Relaxed structures: InAs0.8125Sb0.1875/Cd0.75Mg0.25S0.5Se0.5 on InAs(110)

Each layer is strained to the substrate's lattice, and an alloy is one quasirandom cell.

Bulk Cd0.75Mg0.25S0.5Se0.5, strained in its (110) plane (12 Cd, 4 Mg, 8 S and 8 Se atoms), relaxed in r2SCAN+rVV10:
32
Lattice="8.6069 0 0 0 12.172 0 0 0 8.1967" pbc="T T T"
Cd 8.555 0.067 1.014
Se 2.123 4.492 0.992
Se 6.477 4.54 1.044
Cd 4.284 6.051 1.019
Se 2.135 10.702 1.049
S 6.486 10.709 1.045
Cd 0.013 6.115 1.088
Cd 4.371 12.159 1.07
S 4.324 1.522 3.109
Cd 2.144 2.894 3.112
Se 4.322 7.636 3.147
Cd 6.526 9.161 3.099
S 8.586 1.482 3.155
Cd 6.463 2.947 3.165
S 8.585 7.61 3.16
Cd 2.079 9.088 3.159
S 6.474 4.649 5.099
Mg 4.364 5.976 5.121
Mg 8.545 6.037 5.063
S 2.071 10.765 5.101
S 6.533 10.773 5.106
Cd 4.298 12.065 5.083
Mg 0.001 12.167 5.125
Se 2.13 4.611 5.151
S 0.036 1.52 7.084
Se 4.277 1.576 7.142
Mg 2.065 2.956 7.124
Cd 6.535 3.009 7.078
Se 4.325 7.64 7.092
Se 8.585 7.62 7.104
Cd 2.143 9.159 7.092
Cd 6.465 9.228 7.154

A superlattice of the two layers (26 As, 24 Cd, 32 In, 8 Mg, 16 S, 6 Sb and 16 Se atoms), relaxed in r2SCAN:
128
Lattice="8.6069 0 0 0 12.172 0 0 0 34.0247" pbc="T T T"
As 2.144 4.534 1.009
As 6.468 4.616 1.022
As 2.153 10.721 1.009
As 6.46 10.741 1.054
In 4.293 0.031 1.231
In 0.018 0.051 1.161
In 4.274 6.045 1.163
In 0.034 6.061 1.183
In 2.154 9.22 3.138
As 0.029 1.674 3.237
In 6.457 3.132 3.158
As 0.025 7.686 3.242
As 4.284 7.678 3.223
In 6.459 9.176 3.159
As 4.278 1.678 3.28
In 2.152 3.246 3.28
In 4.31 0.28 5.505
In 8.604 0.274 5.47
As 2.154 4.68 5.509
Sb 6.456 4.661 5.482
In 0.083 6.291 5.496
In 4.223 6.295 5.484
Sb 2.156 10.736 5.475
Sb 6.454 10.725 5.479
As 0.019 1.641 7.726
As 4.287 1.649 7.749
In 2.15 3.19 7.709
As 0.014 7.686 7.742
As 4.292 7.687 7.733
In 6.459 3.116 7.791
In 2.152 9.202 7.795
In 6.457 9.184 7.794
In 0.012 0.1 9.881
In 4.293 0.095 9.891
As 2.151 4.663 9.889
As 6.457 4.672 9.89
In 0.007 6.163 9.89
In 4.298 6.159 9.879
As 2.151 10.757 9.895
As 6.457 10.754 9.908
As 0.02 1.653 12.029
As 4.284 1.658 12.027
In 6.457 3.123 11.995
As 0.016 7.681 12.045
As 4.288 7.684 12.029
In 2.151 9.205 11.998
In 6.457 9.178 12.022
In 2.15 3.203 12.077
In 4.309 0.309 14.279
In 8.602 0.299 14.284
As 2.154 4.686 14.288
Sb 6.453 4.681 14.301
In 0.084 6.305 14.303
In 4.22 6.314 14.286
Sb 2.155 10.761 14.307
Sb 6.452 10.752 14.322
In 2.147 3.114 16.419
In 6.458 3.038 16.532
As 0.018 1.594 16.561
As 4.285 1.6 16.554
As 0.014 7.643 16.572
As 4.29 7.643 16.557
In 2.151 9.135 16.562
In 6.457 9.119 16.575
Cd 4.299 6.042 18.609
Cd 4.369 12.118 18.587
Cd 8.549 12.148 18.626
Se 2.137 4.473 18.699
Cd 0.002 6.091 18.662
S 6.468 10.575 18.686
Se 6.467 4.482 18.752
Se 2.145 10.605 18.757
S 4.325 1.391 20.722
S 8.584 1.347 20.823
Cd 2.14 2.753 20.753
Cd 6.465 2.809 20.829
Se 4.326 7.519 20.83
S 8.574 7.496 20.82
Cd 6.517 9.047 20.773
Cd 2.08 8.947 20.852
S 6.475 4.528 22.749
Mg 8.536 5.92 22.706
Cd 4.292 11.967 22.721
Se 2.125 4.49 22.787
Mg 4.369 5.846 22.782
S 2.067 10.658 22.763
S 6.53 10.674 22.761
Mg 0 12.053 22.798
Cd 6.533 2.9 24.738
Cd 2.143 9.043 24.749
S 0.038 1.411 24.751
Se 4.266 1.473 24.791
Mg 2.058 2.854 24.778
Se 4.324 7.515 24.752
Se 8.583 7.501 24.75
Cd 6.461 9.114 24.799
Se 2.121 4.382 26.843
Se 6.474 4.431 26.898
Cd 4.282 5.946 26.89
Cd 0.011 6.008 26.939
Se 2.137 10.591 26.899
S 6.48 10.604 26.881
Cd 4.366 12.064 26.927
Cd 8.557 12.131 26.883
Cd 6.522 9.052 28.929
S 4.321 1.415 28.981
S 8.59 1.372 29.029
Cd 2.142 2.793 28.971
Cd 6.466 2.835 29.014
Se 4.321 7.519 29.03
S 8.584 7.501 29.016
Cd 2.081 8.979 29.009
S 6.48 4.537 30.935
Mg 8.537 5.924 30.906
S 2.067 10.666 30.937
S 6.534 10.67 30.922
Se 2.126 4.505 31.012
Mg 4.374 5.844 30.99
Cd 4.299 11.958 30.96
Mg 8.605 12.053 30.993
S 0.038 1.424 32.97
Se 4.279 1.505 33.019
Mg 2.059 2.884 33.011
Cd 6.55 2.993 33.011
Se 4.317 7.528 32.96
Se 8.593 7.515 32.954
Cd 2.144 9.109 32.979
Cd 6.463 9.154 33.002
